Relaxed structures: F-43m AlAs(110) on Pnma YScO3(100)

2 cells of AlAs(110) on 1 of YScO3(100), with [001] along [001]; the film is strained by −1.6% and −4.4% in the plane and +2.3% along its normal. The learned potential PET-MAD placed the film on the substrate, for up to three pairs of terminations. DFT then relaxed up to 6 Å on each side of the interface, with the rest of the substrate held and the rest of the film rigid, and the same atoms of each slab alone.

The interface (18 Al, 18 As, 42 O, 14 Sc and 14 Y atoms), relaxed in r2SCAN+rVV10:
106
Lattice="5.4169 0 0 0 7.8883 0 0 0 50.4" pbc="T T F"
O 3.432 0.138 6.675
O 3.432 3.809 6.673
O 0.574 1.974 7.121
Y 2.796 5.918 7.347
Sc 5.248 0.116 7.531
Sc 5.247 3.831 7.53
Y 2.654 1.975 7.685
O 4.911 5.918 7.684
O 1.573 4.487 8.63
O 1.574 7.346 8.63
O 4.4 0.506 9.279
O 4.399 3.435 9.277
Y 0.148 5.917 9.945
O 1.989 1.973 9.952
Sc 2.673 0.02 10.314
Sc 2.672 3.925 10.315
O 3.386 5.917 10.562
Y 5.303 1.973 10.705
O 1.044 4.484 11.46
O 1.046 7.349 11.46
O 3.734 0.532 12.071
O 3.734 3.413 12.071
O 0.702 1.972 12.847
Y 2.606 5.916 12.809
Sc 0 0 13.173
Sc 0 3.944 13.173
Y 2.811 1.972 13.537
O 4.715 5.916 13.499
O 1.683 4.476 14.274
O 1.683 7.357 14.274
O 4.392 0.532 14.929
O 4.392 3.413 14.929
O 2.006 1.972 15.704
Y 0.102 5.916 15.666
Sc 2.708 0 16.03
Sc 2.708 3.944 16.03
Y 5.314 1.972 16.394
O 3.41 5.916 16.356
O 1.025 4.476 17.132
O 1.025 7.357 17.132
O 3.734 0.532 17.786
O 3.734 3.413 17.786
Y 2.606 5.916 18.524
O 0.702 1.972 18.562
Sc 0 0 18.888
Sc 0 3.944 18.888
O 4.715 5.916 19.214
Y 2.811 1.972 19.251
O 1.683 4.476 19.989
O 1.683 7.357 19.989
O 4.397 0.54 20.617
O 4.398 3.405 20.618
O 2.042 1.971 21.466
Y 0.081 5.915 21.51
Sc 2.724 3.954 21.679
Sc 2.725 7.876 21.679
O 3.327 5.915 21.962
Y 5.308 1.971 22.09
O 1.111 4.402 22.871
O 1.111 7.428 22.869
O 3.807 0.493 23.433
O 3.805 3.45 23.436
O 0.543 1.97 24.223
Y 2.662 5.91 24.159
O 4.855 5.915 24.212
Y 2.628 1.968 24.582
Sc 0.018 4.018 24.611
Sc 0.019 7.811 24.608
O 1.884 4.141 25.543
O 1.885 7.676 25.54
As 4.099 1.958 26.996
Al 2.692 4.054 27.137
As 4.263 5.901 27.082
Al 2.694 7.754 27.134
Al 5.34 1.956 29.118
As 1.327 7.873 29.149
As 1.327 3.928 29.151
Al 5.342 5.9 29.222
As 4.05 1.955 31.196
Al 2.635 3.912 31.212
As 4.008 5.9 31.244
Al 2.635 7.887 31.211
Al 5.351 1.954 33.267
As 1.321 3.926 33.266
Al 5.351 5.898 33.267
As 1.321 7.871 33.266
As 4.029 1.954 35.315
Al 2.642 3.926 35.316
As 4.029 5.898 35.315
Al 2.642 7.87 35.316
Al 5.351 1.954 37.365
As 1.321 3.926 37.364
Al 5.351 5.898 37.365
As 1.321 7.871 37.364
As 4.061 1.955 39.436
Al 2.664 3.928 39.381
As 4.061 5.9 39.436
Al 2.664 7.872 39.381
As 1.322 3.924 41.417
As 1.322 7.868 41.417
Al 5.337 1.952 41.562
Al 5.337 5.896 41.562
Al 3.089 3.928 43.05
Al 3.089 7.873 43.05
As 4.24 1.954 43.757
As 4.24 5.898 43.757

The strained slab of F-43m AlAs(110) alone (18 Al and 18 As atoms), relaxed in r2SCAN+rVV10:
36
Lattice="5.4169 0 0 0 7.8883 0 0 0 30.24" pbc="T T F"
As 4.224 1.937 6.658
As 4.225 5.881 6.658
Al 3.058 3.909 7.355
Al 3.058 7.853 7.355
Al 5.32 1.937 8.864
Al 5.32 5.881 8.864
As 1.309 3.909 9.002
As 1.309 7.853 9.002
As 4.052 1.937 10.988
Al 2.649 3.909 11.046
As 4.052 5.881 10.988
Al 2.649 7.853 11.046
Al 5.341 1.936 13.069
As 1.311 3.908 13.069
Al 5.341 5.88 13.069
As 1.311 7.852 13.069
As 4.02 1.936 15.118
Al 2.632 3.908 15.118
As 4.02 5.88 15.118
Al 2.632 7.852 15.118
Al 5.341 1.936 17.167
As 1.311 3.908 17.167
Al 5.341 5.88 17.167
As 1.311 7.852 17.167
As 4.052 1.937 19.238
Al 2.654 3.909 19.183
As 4.052 5.881 19.238
Al 2.654 7.854 19.183
As 1.312 3.906 21.219
As 1.312 7.85 21.219
Al 5.327 1.934 21.364
Al 5.327 5.878 21.364
Al 3.08 3.91 22.852
Al 3.08 7.854 22.852
As 4.23 1.936 23.559
As 4.23 5.88 23.559
